Relaxed structures from a DFT study of interstitial S at the prismatic ⟨a⟩ edge dislocation in Ti (P63/mmc)

They can include metastable forms and reference structures, such as a clean host or a free molecule. Learned potentials proposed many of the starting structures, and made any amorphous part.

The defect in the perfect supercell (STi256), relaxed in PBEsol with the first 30 atoms held:
257
Lattice="23.2114 0 0 11.6057 20.1017 0 0 0 9.1859" pbc="T T T"
Ti 11.606 6.701 0
Ti 10.155 9.213 0
Ti 13.056 9.213 0
Ti 17.409 11.726 0
Ti 21.761 14.239 0
Ti 24.662 14.239 0
Ti 27.564 14.239 0
Ti 23.212 16.751 0
Ti 24.662 19.264 0
Ti 13.056 5.863 2.297
Ti 11.606 8.376 2.297
Ti 10.155 10.888 2.297
Ti 15.958 10.888 2.297
Ti 20.31 13.401 2.297
Ti 24.662 15.914 2.297
Ti 11.606 6.701 4.593
Ti 10.155 9.213 4.593
Ti 13.056 9.213 4.593
Ti 17.409 11.726 4.593
Ti 21.761 14.239 4.593
Ti 24.662 14.239 4.593
Ti 27.564 14.239 4.593
Ti 23.212 16.751 4.593
Ti 24.662 19.264 4.593
Ti 13.056 5.863 6.889
Ti 11.606 8.376 6.889
Ti 10.155 10.888 6.889
Ti 15.958 10.888 6.889
Ti 20.31 13.401 6.889
Ti 24.662 15.914 6.889
Ti 5.821 1.698 0.026
Ti 8.723 1.679 0.011
Ti 11.613 1.675 0.001
Ti 14.5 1.675 0.001
Ti 17.389 1.681 0.011
Ti 20.292 1.699 0.025
Ti 10.168 4.189 -0.001
Ti 13.056 4.191 0.001
Ti 23.181 6.706 0.026
Ti 26.142 6.705 0.026
Ti 7.261 9.224 -0.001
Ti 18.85 9.225 0
Ti 21.747 9.229 0.011
Ti 24.662 9.204 0.003
Ti 27.577 9.228 0.011
Ti 8.707 11.724 0.001
Ti 20.308 11.732 0.001
Ti 23.21 11.726 0.004
Ti 26.116 11.725 0.004
Ti 29.018 11.732 0.002
Ti 10.151 14.224 -0.001
Ti 15.963 14.225 0
Ti 18.864 14.234 0.001
Ti 30.461 14.233 0.001
Ti 17.415 16.732 0.011
Ti 31.911 16.731 0.011
Ti 20.309 16.751 0.004
Ti 26.114 16.752 0
Ti 29.017 16.75 0.003
Ti 15.947 19.236 0.026
Ti 33.378 19.237 0.025
Ti 18.851 19.269 0.003
Ti 21.761 19.267 0.004
Ti 27.564 19.267 0.003
Ti 30.473 19.269 0.003
Ti 1.447 0.689 2.083
Ti 3.027 3.423 2.083
Ti 23.081 3.421 2.083
Ti 4.364 0.829 2.305
Ti 7.26 0.828 2.302
Ti 10.164 0.835 2.302
Ti 13.054 0.833 2.299
Ti 15.944 0.834 2.301
Ti 18.848 0.828 2.3
Ti 21.745 0.828 2.305
Ti 11.608 3.347 2.297
Ti 14.5 3.346 2.296
Ti 5.839 3.37 2.282
Ti 8.711 3.353 2.3
Ti 17.397 3.353 2.298
Ti 20.269 3.372 2.28
Ti 4.387 5.884 2.282
Ti 7.262 5.868 2.286
Ti 10.156 5.864 2.297
Ti 15.951 5.865 2.295
Ti 18.845 5.868 2.284
Ti 21.721 5.883 2.281
Ti 24.661 5.877 2.305
Ti 5.808 8.38 2.3
Ti 8.706 8.376 2.297
Ti 14.504 8.377 2.295
Ti 17.402 8.377 2.296
Ti 20.301 8.381 2.299
Ti 23.212 8.387 2.301
Ti 26.108 8.386 2.302
Ti 7.252 10.892 2.297
Ti 13.056 10.885 2.295
Ti 18.858 10.892 2.297
Ti 21.756 10.898 2.301
Ti 24.661 10.887 2.297
Ti 27.566 10.898 2.302
Ti 8.697 13.397 2.296
Ti 11.604 13.394 2.295
Ti 14.505 13.395 2.296
Ti 17.411 13.397 2.297
Ti 23.212 13.403 2.297
Ti 26.108 13.403 2.297
Ti 29.009 13.402 2.299
Ti 10.152 15.902 2.298
Ti 13.054 15.899 2.285
Ti 15.958 15.903 2.299
Ti 18.865 15.905 2.301
Ti 21.763 15.913 2.297
Ti 27.557 15.914 2.297
Ti 30.455 15.903 2.301
Ti 11.604 18.38 2.28
Ti 14.505 18.382 2.281
Ti 17.418 18.422 2.301
Ti 20.308 18.426 2.297
Ti 23.21 18.422 2.297
Ti 26.109 18.421 2.297
Ti 29.012 18.425 2.297
Ti 31.901 18.421 2.3
S 1.449 2.512 3.446
Ti 5.841 1.652 4.612
Ti 8.713 1.671 4.593
Ti 11.61 1.678 4.594
Ti 14.503 1.678 4.594
Ti 17.399 1.671 4.592
Ti 20.271 1.653 4.61
Ti 4.365 4.196 4.587
Ti 7.262 4.196 4.591
Ti 10.165 4.189 4.59
Ti 13.057 4.192 4.591
Ti 15.946 4.191 4.588
Ti 18.85 4.196 4.59
Ti 21.746 4.194 4.587
Ti 5.814 6.704 4.591
Ti 8.704 6.7 4.594
Ti 14.506 6.706 4.593
Ti 17.409 6.7 4.593
Ti 20.298 6.704 4.59
Ti 23.211 6.744 4.611
Ti 26.112 6.745 4.612
Ti 7.26 9.222 4.59
Ti 15.954 9.213 4.593
Ti 18.852 9.223 4.589
Ti 21.76 9.223 4.592
Ti 24.662 9.227 4.606
Ti 27.564 9.223 4.593
Ti 8.708 11.725 4.591
Ti 11.61 11.722 4.593
Ti 14.506 11.723 4.593
Ti 20.307 11.729 4.593
Ti 23.213 11.732 4.594
Ti 26.114 11.732 4.595
Ti 29.02 11.729 4.594
Ti 10.152 14.227 4.588
Ti 13.057 14.238 4.593
Ti 15.963 14.228 4.589
Ti 18.86 14.234 4.593
Ti 30.466 14.233 4.594
Ti 11.609 16.739 4.59
Ti 14.504 16.739 4.59
Ti 17.416 16.746 4.592
Ti 20.316 16.75 4.594
Ti 29.01 16.749 4.594
Ti 31.908 16.745 4.592
Ti 26.112 16.751 4.595
Ti 13.055 19.248 4.587
Ti 15.995 19.242 4.611
Ti 33.328 19.241 4.61
Ti 18.871 19.258 4.606
Ti 21.766 19.262 4.595
Ti 27.559 19.262 4.594
Ti 30.454 19.257 4.606
Ti 3.028 1.602 4.809
Ti 23.083 1.601 4.81
Ti 24.662 4.335 4.809
Ti 1.449 0.779 6.918
Ti 7.294 0.837 6.907
Ti 10.167 0.835 6.892
Ti 13.054 0.834 6.889
Ti 15.941 0.834 6.892
Ti 18.814 0.837 6.907
Ti 5.818 3.325 6.867
Ti 8.721 3.344 6.881
Ti 14.498 3.35 6.889
Ti 17.386 3.345 6.88
Ti 20.289 3.325 6.866
Ti 2.948 3.377 6.919
Ti 11.611 3.351 6.889
Ti 23.16 3.378 6.918
Ti 4.338 5.888 6.867
Ti 7.243 5.857 6.888
Ti 10.153 5.86 6.888
Ti 15.956 5.86 6.886
Ti 18.865 5.857 6.888
Ti 21.769 5.89 6.866
Ti 5.806 8.393 6.881
Ti 8.7 8.375 6.888
Ti 14.507 8.376 6.889
Ti 17.409 8.376 6.887
Ti 20.302 8.394 6.88
Ti 23.188 8.411 6.906
Ti 26.132 8.411 6.907
Ti 7.257 10.893 6.889
Ti 13.057 10.888 6.889
Ti 18.855 10.893 6.889
Ti 21.755 10.901 6.89
Ti 24.661 10.908 6.897
Ti 27.568 10.901 6.892
Ti 8.699 13.393 6.889
Ti 11.602 13.4 6.887
Ti 14.508 13.401 6.887
Ti 17.41 13.395 6.889
Ti 23.209 13.406 6.891
Ti 26.111 13.406 6.891
Ti 29.01 13.401 6.889
Ti 10.139 15.897 6.88
Ti 13.055 15.922 6.888
Ti 15.97 15.898 6.88
Ti 18.867 15.902 6.89
Ti 21.764 15.909 6.891
Ti 27.557 15.909 6.892
Ti 30.454 15.901 6.892
Ti 11.573 18.421 6.866
Ti 14.534 18.42 6.866
Ti 17.427 18.388 6.906
Ti 20.326 18.416 6.897
Ti 23.214 18.423 6.891
Ti 26.106 18.424 6.892
Ti 28.994 18.415 6.898
Ti 31.893 18.387 6.907
Ti 4.466 0.768 6.956
Ti 21.64 0.768 6.955
Ti 24.659 5.996 6.956
Ti 4.469 4.255 9.123
Ti 21.644 4.256 9.122
Ti 13.057 19.129 9.122
Ti 2.95 1.646 9.161
Ti 23.161 1.646 9.159
Ti 7.295 4.186 9.171
Ti 15.943 4.191 9.185
Ti 18.816 4.188 9.17
Ti 24.661 4.245 9.161
Ti 5.822 6.737 9.171
Ti 8.719 6.709 9.179
Ti 14.501 6.704 9.184
Ti 17.39 6.711 9.179
Ti 20.289 6.738 9.172
Ti 15.954 9.218 9.185
Ti 11.606 11.719 9.184
Ti 14.509 11.72 9.185
Ti 13.057 14.217 9.179
Ti 11.584 16.714 9.17
Ti 14.529 16.715 9.172
